Relaxed surfaces of BeZn3Te4 (P3m1)

Miller indices refer to the conventional cell with roughly a = 4.2 Å, c = 13.9 Å. A slab's termination, or an adsorbate's site, needn't be the most stable one. Unless it was free, the lattice is the bulk crystal's, which may come from another functional.

A (11-20) slab (5 Be, 20 Te and 15 Zn atoms), relaxed in r2SCAN+rVV10:
40
Lattice="7.2911 0 0 0 13.9204 0 0 0 22.6791" pbc="T T F"
Te 5.961 2.38 6.924
Te 1.341 6.006 6.852
Te 5.946 9.603 6.858
Te 1.234 13.195 7.261
Zn 0.823 3.598 7.57
Zn 6.479 7.195 7.554
Zn 0.792 10.721 7.677
Be 6.42 0.237 7.81
Zn 4.938 3.328 9.131
Zn 2.378 6.838 9.108
Zn 4.932 10.443 9.128
Te 2.457 2.434 9.218
Te 4.875 5.975 9.185
Te 2.462 9.493 9.205
Te 4.837 13.11 9.315
Be 2.398 13.889 9.291
Te 6.075 2.415 11.34
Zn 1.236 3.359 11.34
Te 1.244 5.987 11.34
Zn 6.068 6.889 11.34
Te 6.075 9.534 11.34
Zn 1.258 10.445 11.34
Te 1.225 13.109 11.34
Be 6.091 13.864 11.34
Te 4.837 13.11 13.365
Be 2.398 13.889 13.388
Te 2.457 2.434 13.461
Zn 4.938 3.328 13.548
Te 4.875 5.975 13.494
Te 2.462 9.493 13.474
Zn 2.378 6.838 13.571
Zn 4.932 10.443 13.551
Be 6.42 0.237 14.869
Zn 0.792 10.721 15.002
Zn 0.823 3.598 15.11
Zn 6.479 7.195 15.125
Te 1.234 13.195 15.418
Te 5.961 2.38 15.755
Te 1.341 6.006 15.827
Te 5.946 9.603 15.821

A (10-10) slab (3 Be, 12 Te and 9 Zn atoms), relaxed in r2SCAN+rVV10 with the first 8 atoms held:
24
Lattice="4.2095 0 0 0 13.9204 0 0 0 22.7663" pbc="T T F"
Be 0 0 10.776
Te 0 2.451 10.776
Zn 0 6.968 10.776
Te 0 9.592 10.776
Zn 2.105 3.404 11.991
Te 2.105 6.025 11.991
Zn 2.105 10.542 11.991
Te 2.105 13.174 11.991
Te 2.105 2.461 6.926
Te 2.105 9.745 6.863
Zn 2.105 7.362 7.67
Be 2.105 0.333 7.842
Zn 0 3.255 8.251
Te 0 5.994 8.286
Zn 0 10.407 8.264
Te 0 13.139 8.441
Be 2.105 13.907 14.358
Te 2.105 2.49 14.471
Zn 2.105 6.809 14.521
Te 2.105 9.522 14.455
Zn 0 10.883 14.997
Zn 0 3.82 15.116
Te 0 13.322 15.543
Te 0 6.184 15.939
